Relaxed structures from a DFT study of O on N's site in Al7BN8 (Cm)

They can include metastable forms and reference structures, such as a clean host or a free molecule. Learned potentials proposed many of the starting structures, and made any amorphous part.

A periodic cell (Al42B6N47O, net moment 1 μB), relaxed in HSE06:
96
Lattice="9.7657 0 0.0055 4.8829 -9.1373 0.0027 -0.0177 0 -10.5579" pbc="T T T"
Al 5.017 -6.091 -10.532
N 12.904 -6.091 -10.521
N 8.021 -3.047 -10.524
Al 9.9 -3.049 -10.53
Al 7.387 -7.659 -9.687
N 10.378 -7.589 -9.653
Al 12.25 -7.582 -9.664
N 5.495 -1.55 -9.656
Al 7.367 -1.557 -9.667
Al 2.504 -1.48 -9.69
N 5.498 -7.651 -9.616
Al 2.492 -4.608 -9.627
N 10.374 -4.594 -9.616
N 5.492 -4.545 -9.619
Al 7.375 -4.531 -9.624
N 10.381 -1.488 -9.614
Al 4.859 -7.572 -7.885
Al 9.931 -7.604 -7.867
Al 9.742 -1.567 -7.883
Al 5.049 -1.536 -7.87
N 7.985 -7.788 -7.834
N 12.744 -7.453 -7.8
N 3.036 -4.68 -7.775
Al 4.956 -4.599 -7.844
N 7.92 -4.459 -7.772
Al 9.84 -4.541 -7.842
N 7.86 -1.685 -7.803
N 3.103 -1.351 -7.837
B 2.989 -0.001 -7.093
N 5.552 -6.136 -6.998
Al 7.398 -6.134 -6.963
N 10.588 -6.064 -6.993
B 12.21 -6.064 -6.977
N 5.706 -3.076 -6.996
B 7.328 -3.076 -6.98
Al 2.516 -3.005 -6.966
N 10.435 -3.003 -6.996
O 0.324 -0.001 -7.038
N 5.562 -0.001 -6.988
Al 7.404 0 -6.968
N 3.028 -0.001 -5.605
N 12.75 -6.083 -5.398
N 7.868 -3.056 -5.4
Al 4.891 -6.103 -5.27
Al 9.774 -3.037 -5.268
N 8.013 -6.13 -5.238
Al 9.887 -6.083 -5.238
Al 5.003 -3.057 -5.241
N 3.13 -3.008 -5.241
Al 0.054 -0.001 -5.231
Al 4.916 -0.001 -5.242
N 7.963 -0.001 -5.219
N 5.514 -7.614 -4.379
N 5.499 -4.606 -4.353
Al 7.385 -4.624 -4.354
Al 2.503 -4.514 -4.356
N 10.382 -4.533 -4.35
N 10.396 -1.526 -4.377
Al 7.426 -7.674 -4.326
N 10.378 -7.622 -4.344
Al 12.251 -7.63 -4.339
Al 2.542 -1.465 -4.33
N 5.496 -1.517 -4.346
Al 7.369 -1.509 -4.341
Al 4.986 -7.626 -2.582
Al 9.815 -7.605 -2.566
Al 4.962 -4.558 -2.569
Al 9.845 -4.582 -2.566
Al 4.931 -1.534 -2.57
Al 9.87 -1.513 -2.579
N 12.823 -7.749 -2.506
N 7.912 -7.363 -2.452
N 7.928 -4.671 -2.51
N 3.047 -4.468 -2.513
N 3.028 -1.775 -2.456
N 7.942 -1.39 -2.509
Al 2.541 0 -1.818
N 5.713 -6.083 -1.726
B 7.353 -6.066 -1.711
N 10.439 -6.094 -1.706
Al 12.279 -6.102 -1.693
B 2.47 -3.072 -1.713
N 10.596 -3.057 -1.723
N 5.556 -3.044 -1.709
Al 7.396 -3.037 -1.696
N 0.686 0 -1.723
N 5.731 -0.001 -1.741
B 7.357 -0.001 -1.733
N 7.87 -6.071 -0.088
N 2.987 -3.068 -0.093
N 7.886 -0.001 -0.119
Al 9.767 -6.082 0.003
Al 4.885 -3.058 -0.001
Al 0.021 -0.001 -0.015
N 3.148 -0.001 -0.036
Al 5.022 -0.001 0.002

A periodic cell (Al42B6N47O, charge +1), relaxed in DD-RSH-CAM:
96
Lattice="9.7657 0 0.0055 4.8829 -9.1373 0.0027 -0.0177 0 -10.5579" pbc="T T T"
Al 5.014 -6.098 -10.532
N 12.901 -6.087 -10.531
N 8.017 -3.051 -10.533
Al 9.897 -3.04 -10.53
N 3.125 0 -10.538
Al 5.004 0 -10.54
Al 12.238 -7.573 -9.666
Al 7.355 -1.565 -9.669
N 5.488 -7.654 -9.605
Al 7.375 -7.663 -9.641
N 10.366 -7.585 -9.645
Al 2.486 -4.601 -9.647
N 10.37 -4.589 -9.629
N 5.488 -4.548 -9.631
Al 7.369 -4.538 -9.643
N 5.483 -1.553 -9.647
Al 2.493 -1.476 -9.644
N 10.372 -1.484 -9.602
Al 4.847 -7.576 -7.875
Al 9.925 -7.6 -7.859
Al 4.953 -4.6 -7.855
Al 9.836 -4.539 -7.853
Al 9.73 -1.562 -7.872
Al 5.043 -1.538 -7.861
N 7.976 -7.799 -7.767
N 12.736 -7.457 -7.803
N 3.031 -4.677 -7.795
N 7.916 -4.461 -7.791
N 7.852 -1.681 -7.806
N 3.094 -1.34 -7.77
N 5.542 -6.133 -6.998
Al 7.386 -6.11 -6.969
N 10.585 -6.061 -6.998
B 12.202 -6.07 -6.991
N 5.703 -3.077 -7.001
B 7.319 -3.069 -6.993
Al 2.503 -3.028 -6.971
N 10.425 -3.004 -6.995
O 0.295 0 -7.03
B 2.99 0 -7.004
N 5.551 0 -6.989
Al 7.392 0 -6.972
N 3.037 0 -5.467
N 12.742 -6.089 -5.397
N 7.859 -3.05 -5.399
Al 4.874 -6.096 -5.277
N 8.014 -6.093 -5.253
N 3.132 -3.046 -5.255
Al 9.757 -3.042 -5.275
Al 9.891 -6.078 -5.244
Al 5.008 -3.06 -5.247
Al 0.028 -0.001 -5.241
Al 4.958 -0.001 -5.247
N 7.947 0 -5.221
N 5.5 -7.615 -4.386
Al 7.386 -7.581 -4.378
N 5.493 -4.607 -4.354
Al 7.376 -4.606 -4.359
Al 2.493 -4.533 -4.361
N 10.376 -4.531 -4.351
Al 2.503 -1.557 -4.381
N 10.383 -1.522 -4.383
N 10.372 -7.622 -4.342
Al 12.244 -7.63 -4.342
N 5.49 -1.516 -4.345
Al 7.362 -1.508 -4.344
Al 4.965 -7.632 -2.583
Al 9.841 -7.598 -2.564
Al 4.961 -4.56 -2.573
Al 9.844 -4.579 -2.57
Al 4.958 -1.54 -2.567
Al 9.848 -1.506 -2.58
N 12.812 -7.738 -2.511
N 7.922 -7.495 -2.528
N 7.922 -4.707 -2.513
N 3.04 -4.432 -2.515
N 3.038 -1.644 -2.531
N 7.929 -1.401 -2.513
N 5.716 -6.101 -1.736
B 7.337 -6.094 -1.723
N 10.431 -6.087 -1.708
Al 12.271 -6.086 -1.694
N 5.549 -3.05 -1.71
Al 7.389 -3.053 -1.696
B 2.454 -3.045 -1.726
N 10.599 -3.036 -1.733
N 0.667 0 -1.714
Al 2.504 -0.001 -1.706
N 5.717 0 -1.736
B 7.344 -0.001 -1.719
N 7.864 -6.103 -0.11
N 2.981 -3.037 -0.112
N 7.869 -0.001 -0.119
Al 9.764 -6.083 0.002
Al 4.881 -3.056 0
Al 0.001 -0.001 -0.003

A periodic cell (Al42B6N47O, charge -1), relaxed in DD-RSH-CAM:
96
Lattice="9.7657 0 0.0055 4.8829 -9.1373 0.0027 -0.0177 0 -10.5579" pbc="T T T"
Al 5.007 -6.085 -10.528
N 12.894 -6.096 -10.513
Al 9.89 -3.054 -10.525
N 8.011 -3.043 -10.517
Al 7.391 -7.658 -9.724
N 10.385 -7.593 -9.654
Al 12.252 -7.588 -9.66
Al 7.369 -1.55 -9.663
Al 2.508 -1.481 -9.727
N 5.502 -1.547 -9.657
N 5.499 -7.649 -9.62
Al 2.487 -4.614 -9.615
N 10.371 -4.596 -9.609
N 5.488 -4.543 -9.611
Al 7.371 -4.525 -9.611
N 10.382 -1.49 -9.618
N 7.994 -7.781 -7.881
Al 4.86 -7.58 -7.885
Al 9.936 -7.608 -7.869
Al 9.743 -1.56 -7.883
Al 5.054 -1.533 -7.871
N 3.111 -1.359 -7.885
N 12.747 -7.456 -7.797
N 3.037 -4.675 -7.765
Al 4.958 -4.6 -7.837
N 7.921 -4.462 -7.762
Al 9.841 -4.54 -7.834
N 7.864 -1.681 -7.8
B 2.993 -0.001 -7.153
Al 7.404 -6.155 -6.955
N 5.555 -6.143 -6.998
N 10.588 -6.064 -6.99
B 12.214 -6.059 -6.967
N 5.707 -3.077 -6.993
B 7.331 -3.08 -6.969
Al 2.521 -2.984 -6.959
N 10.438 -2.996 -6.996
O 0.298 -0.001 -7.044
N 5.558 -0.001 -6.978
Al 7.396 -0.001 -6.956
N 3.009 0 -5.701
N 12.758 -6.077 -5.395
N 7.875 -3.061 -5.397
Al 4.9 -6.107 -5.264
Al 9.783 -3.033 -5.262
N 8.012 -6.153 -5.227
Al 9.884 -6.088 -5.233
Al 5 -3.052 -5.236
N 3.129 -2.986 -5.23
Al 0.066 -0.001 -5.234
Al 4.865 -0.001 -5.214
N 7.972 -0.001 -5.216
N 5.516 -7.616 -4.379
N 5.5 -4.605 -4.352
Al 2.505 -4.5 -4.352
N 5.511 -1.525 -4.351
N 10.398 -1.524 -4.377
Al 7.454 -7.745 -4.282
N 10.394 -7.615 -4.348
Al 12.256 -7.631 -4.336
Al 7.387 -4.638 -4.349
N 10.383 -4.535 -4.349
Al 7.374 -1.509 -4.338
Al 2.571 -1.393 -4.286
Al 5.006 -7.624 -2.581
Al 9.77 -7.627 -2.581
Al 9.837 -4.592 -2.563
Al 4.954 -4.548 -2.566
Al 4.886 -1.512 -2.585
Al 9.889 -1.516 -2.578
N 12.834 -7.753 -2.504
N 7.924 -4.634 -2.509
N 3.043 -4.504 -2.512
N 7.953 -1.386 -2.506
N 7.883 -7.275 -2.41
N 2.999 -1.862 -2.414
Al 2.574 0 -1.92
N 5.697 -6.062 -1.713
N 10.431 -6.109 -1.708
Al 12.27 -6.122 -1.692
B 7.349 -6.032 -1.698
B 2.465 -3.105 -1.7
N 10.579 -3.079 -1.71
N 5.547 -3.03 -1.712
Al 7.386 -3.016 -1.695
N 0.701 -0.001 -1.729
N 5.747 -0.002 -1.739
B 7.361 0 -1.738
N 7.872 -6.047 -0.067
N 2.989 -3.092 -0.072
N 3.151 -0.001 -0.077
N 7.9 0 -0.109
Al 9.767 -6.085 0.001
Al 4.884 -3.055 -0.002
Al 0.034 -0.001 -0.026
Al 5.022 -0.002 -0.01

A periodic cell (Al42B6N47O, net moment 1 μB), relaxed in DD-RSH-CAM:
96
Lattice="9.7657 0 0.0055 4.8829 -9.1373 0.0027 -0.0177 0 -10.5579" pbc="T T T"
Al 5.016 -6.092 -10.531
N 12.902 -6.091 -10.521
N 8.019 -3.048 -10.524
Al 9.898 -3.048 -10.529
Al 7.387 -7.66 -9.684
N 10.38 -7.589 -9.653
Al 12.25 -7.582 -9.665
N 5.497 -1.55 -9.656
Al 7.367 -1.558 -9.668
Al 2.504 -1.479 -9.687
N 5.497 -7.651 -9.613
Al 2.492 -4.607 -9.629
N 10.375 -4.592 -9.617
N 5.493 -4.547 -9.62
Al 7.375 -4.532 -9.626
N 10.381 -1.488 -9.611
Al 4.857 -7.578 -7.881
Al 9.935 -7.604 -7.868
Al 9.74 -1.562 -7.879
Al 5.053 -1.537 -7.871
N 7.989 -7.789 -7.832
N 12.744 -7.456 -7.801
N 3.037 -4.677 -7.778
Al 4.958 -4.601 -7.846
N 7.921 -4.461 -7.774
Al 9.841 -4.539 -7.843
N 7.861 -1.682 -7.804
N 3.107 -1.351 -7.835
B 2.996 -0.001 -7.09
N 5.552 -6.138 -6.998
Al 7.398 -6.134 -6.962
N 10.587 -6.063 -6.993
B 12.21 -6.064 -6.977
N 5.705 -3.077 -6.996
B 7.328 -3.076 -6.98
Al 2.515 -3.004 -6.965
N 10.435 -3 -6.996
O 0.303 -0.001 -7.036
N 5.563 -0.001 -6.989
Al 7.402 0 -6.968
N 3.035 -0.001 -5.603
N 12.751 -6.082 -5.396
N 7.869 -3.056 -5.398
Al 4.89 -6.103 -5.271
Al 9.774 -3.037 -5.269
N 8.012 -6.129 -5.238
Al 9.886 -6.083 -5.238
Al 5.003 -3.057 -5.241
N 3.129 -3.01 -5.241
Al 0.048 -0.001 -5.236
Al 4.92 -0.001 -5.243
N 7.959 -0.001 -5.219
N 5.511 -7.616 -4.382
N 5.499 -4.606 -4.354
Al 7.384 -4.624 -4.354
Al 2.502 -4.515 -4.356
N 10.383 -4.534 -4.351
N 10.393 -1.524 -4.38
Al 7.423 -7.672 -4.329
N 10.38 -7.621 -4.344
Al 12.251 -7.63 -4.34
Al 2.54 -1.467 -4.333
N 5.497 -1.519 -4.347
Al 7.368 -1.509 -4.342
Al 4.986 -7.629 -2.584
Al 9.817 -7.603 -2.567
Al 4.964 -4.559 -2.569
Al 9.846 -4.582 -2.567
Al 4.933 -1.537 -2.57
Al 9.869 -1.511 -2.581
N 12.822 -7.747 -2.507
N 7.913 -7.366 -2.454
N 7.93 -4.67 -2.512
N 3.049 -4.469 -2.514
N 3.029 -1.771 -2.458
N 7.941 -1.392 -2.51
Al 2.538 0 -1.813
N 5.712 -6.085 -1.725
B 7.354 -6.07 -1.712
N 10.44 -6.093 -1.706
Al 12.279 -6.1 -1.693
B 2.47 -3.068 -1.714
N 10.595 -3.054 -1.722
N 5.557 -3.046 -1.709
Al 7.395 -3.038 -1.695
N 0.685 -0.001 -1.722
N 5.729 -0.001 -1.739
B 7.355 0 -1.732
N 7.873 -6.073 -0.085
N 2.99 -3.066 -0.09
N 7.888 -0.001 -0.117
Al 9.769 -6.082 0.003
Al 4.887 -3.058 -0.001
Al 0.022 -0.001 -0.014
N 3.147 -0.001 -0.032
Al 5.022 -0.002 0.003
